Relaxed surfaces of Cu2MnGeSe4 (Pmn21)

Miller indices refer to the conventional cell with roughly a = 8.0 Å, b = 6.9 Å, c = 6.6 Å. A slab's termination, or an adsorbate's site, needn't be the most stable one. Unless it was free, the lattice is the bulk crystal's, which may come from another functional.

A (010) slab (16 Cu, 8 Ge, 8 Mn and 32 Se atoms), relaxed in r2SCAN:
64
Lattice="10.3248 0 0 2.0126 10.1267 0 0 0 25.7948" pbc="T T F"
Se 2.011 0.561 7.075
Se 5.227 3.2 7.072
Se 8.18 5.624 7.075
Se 11.396 8.264 7.072
Cu 6.527 1.46 7.886
Cu 9.633 4.009 7.885
Cu 2.371 6.524 7.886
Cu 5.477 9.072 7.885
Se 8.838 1.811 8.075
Se 4.682 6.874 8.075
Ge 6.221 4.998 8.276
Ge 2.065 10.062 8.276
Mn 3.217 2.372 8.38
Se 1.567 4.381 8.43
Mn 9.386 7.435 8.38
Se 7.736 9.444 8.43
Mn 8.291 2.479 10.469
Mn 4.135 7.543 10.469
Se 6.677 4.443 10.576
Se 2.521 9.507 10.576
Ge 1.062 4.994 10.7
Ge 7.231 10.057 10.7
Se 3.694 1.787 10.79
Se 9.863 6.851 10.79
Cu 1.554 1.227 11.713
Cu 4.661 3.777 11.711
Cu 7.723 6.291 11.713
Cu 10.829 8.84 11.711
Se 7.251 0.535 11.815
Se 10.399 3.118 11.816
Se 3.095 5.599 11.815
Se 6.242 8.182 11.816
Se 2.089 0.535 13.98
Se 5.236 3.118 13.978
Se 8.258 5.599 13.98
Se 11.405 8.182 13.978
Cu 6.717 1.227 14.082
Cu 9.823 3.777 14.084
Cu 2.561 6.291 14.082
Cu 5.667 8.84 14.084
Se 8.856 1.787 15.004
Se 4.7 6.851 15.004
Ge 6.225 4.994 15.095
Ge 2.069 10.057 15.095
Se 1.515 4.443 15.219
Se 7.684 9.507 15.219
Mn 3.128 2.479 15.326
Mn 9.297 7.543 15.326
Mn 8.38 2.372 17.415
Se 6.729 4.381 17.365
Mn 4.224 7.435 17.415
Se 2.573 9.444 17.365
Ge 1.059 4.998 17.519
Ge 7.227 10.062 17.519
Se 3.676 1.811 17.72
Se 9.844 6.874 17.72
Cu 1.364 1.46 17.909
Cu 4.471 4.009 17.91
Cu 7.533 6.524 17.909
Cu 10.64 9.072 17.91
Se 7.173 0.561 18.72
Se 10.39 3.2 18.723
Se 3.017 5.624 18.72
Se 6.234 8.264 18.723

A (110) slab (16 Cu, 8 Ge, 8 Mn and 32 Se atoms), relaxed in r2SCAN:
64
Lattice="12.3823 0 0 5.4512 11.1178 0 0 0 23.7521" pbc="T T F"
Se 3.673 5.216 7.151
Se 12.59 10.774 7.151
Se 7.663 3.652 7.635
Se 16.58 9.211 7.635
Cu 8.275 1.432 8.176
Mn 5.237 3.608 8.229
Cu 4.81 6.991 8.176
Mn 14.154 9.166 8.229
Se 12.987 3.255 8.312
Se 9.521 8.814 8.312
Se 4.13 1.452 8.773
Se 13.047 7.011 8.773
Ge 14.42 5.02 8.87
Ge 10.954 10.579 8.87
Cu 1.803 1.481 9.158
Cu 10.719 7.04 9.158
Se 10.121 1.266 9.604
Se 6.655 6.825 9.604
Ge 7.81 4.709 9.749
Ge 16.727 10.268 9.749
Cu 11.572 3.123 10.197
Cu 8.107 8.682 10.197
Se 10.111 5.088 10.256
Se 6.645 10.646 10.256
Cu 4.423 2.739 10.794
Cu 13.34 8.298 10.794
Se 3.116 4.749 11.028
Se 12.033 10.308 11.028
Mn 8.207 1.151 11.25
Mn 4.741 6.71 11.25
Se 6.768 3.244 11.354
Se 15.684 8.803 11.354
Se 12.469 2.941 12.394
Se 9.003 8.5 12.394
Mn 1.331 0.725 12.499
Mn 10.248 6.284 12.499
Se 3.806 1.32 12.733
Se 12.723 6.878 12.733
Cu 13.95 4.819 12.966
Cu 10.485 10.378 12.966
Se 9.342 0.752 13.495
Se 5.876 6.31 13.495
Cu 6.999 4.136 13.55
Cu 15.915 9.695 13.55
Ge 10.696 2.649 14
Ge 7.231 8.208 14
Se 9.307 4.618 14.151
Se 5.841 10.177 14.151
Cu 7.322 1.061 14.596
Cu 3.857 6.62 14.596
Ge 4.041 2.412 14.888
Ge 12.958 7.971 14.888
Se 2.859 4.52 14.983
Se 11.776 10.079 14.983
Se 6.259 2.922 15.436
Se 15.176 8.481 15.436
Mn 12.82 4.477 15.54
Mn 9.354 10.036 15.54
Cu 1.055 0.789 15.581
Cu 9.972 6.347 15.581
Se 11.711 2.316 16.115
Se 8.245 7.874 16.115
Se 3.147 1.033 16.611
Se 12.064 6.592 16.611
